Relaxed structures: In0.8125Ga0.1875As/In0.25Al0.75As0.5Sb0.5 on In0.75Al0.25As(001)

Each layer is strained to the substrate's lattice, and an alloy is one quasirandom cell.

A superlattice of the two layers (Al18As34Ga5In25Sb14), relaxed in r2SCAN:
96
Lattice="8.4584 0 0 0 8.4584 0 0 0 36.1454" pbc="T T T"
In 8.413 4.292 0.804
Ga 4.26 4.351 0.78
In 4.236 8.365 0.774
In 8.438 8.401 0.899
As 2.213 4.286 2.168
As 6.232 4.36 2.287
As 2.152 8.44 2.339
As 6.29 8.347 2.41
In 2.173 2.183 3.747
In 6.285 2.159 3.764
In 2.144 6.305 3.828
Ga 6.291 6.313 3.815
As 0.004 2.128 5.217
As 8.348 6.33 5.189
As 4.32 6.249 5.316
As 4.225 2.224 5.373
In 8.437 8.452 6.75
Ga 4.251 4.247 6.771
In 8.441 4.235 6.754
In 4.242 8.452 6.772
As 2.214 4.24 8.173
As 6.248 4.225 8.205
As 6.336 0.007 8.321
As 2.115 8.457 8.29
In 2.156 2.158 9.795
In 6.309 2.156 9.804
In 2.155 6.308 9.783
In 6.305 6.304 9.794
As 8.453 2.135 11.294
As 0.003 6.318 11.266
As 4.243 2.209 11.411
As 4.226 6.248 11.391
Ga 4.242 4.24 12.823
In 8.447 4.242 12.843
In 4.251 8.447 12.841
In 8.431 8.438 12.796
As 2.228 4.209 14.237
As 2.099 0.014 14.31
As 6.232 4.313 14.296
As 6.354 8.358 14.407
In 2.142 2.127 15.837
In 6.325 2.142 15.8
In 2.154 6.323 15.774
Ga 6.3 6.3 15.779
As 8.364 6.227 17.157
As 8.447 2.197 17.336
As 4.322 6.345 17.288
As 4.252 2.084 17.406
Al 4.244 4.239 18.632
Al 8.449 4.272 18.643
Al 4.313 8.418 18.691
In 8.388 8.378 18.703
Sb 2.129 4.265 20.222
Sb 6.336 4.316 20.197
As 6.232 8.335 20.193
Sb 2.214 8.434 20.296
In 6.329 1.995 21.708
Al 6.23 6.448 21.747
Al 2.123 2.138 21.804
Al 2.233 6.331 21.87
As 4.273 6.377 23.264
Sb 8.423 6.378 23.251
Sb 0.044 2.074 23.423
Sb 4.18 2.094 23.435
Al 4.336 4.397 24.734
Al 8.334 4.286 24.847
Al 4.228 8.295 24.838
Al 0.013 8.384 24.955
Sb 2.148 4.349 26.224
As 6.293 4.373 26.224
As 2.155 8.291 26.234
As 6.313 8.321 26.218
In 6.247 2.114 27.615
In 2.239 1.999 27.712
Al 6.321 6.353 27.721
Al 2.138 6.433 27.822
As 8.44 6.328 29.071
As 4.251 6.382 29.155
As 4.279 2.073 29.341
Sb 8.44 2.156 29.293
Al 4.22 4.27 30.512
Al 0.022 4.427 30.614
Al 4.317 8.408 30.639
In 8.366 8.297 30.825
Sb 6.311 4.382 32.089
Sb 2.155 4.3 32.173
As 6.164 8.304 32.241
Sb 2.266 8.428 32.309
In 6.309 2.067 33.615
Al 2.143 2.172 33.755
Al 6.164 6.398 33.784
Al 2.282 6.32 33.88
Sb 8.427 6.384 35.16
Sb 0.034 2.086 35.3
As 4.252 6.257 35.347
Sb 4.195 2.226 35.392
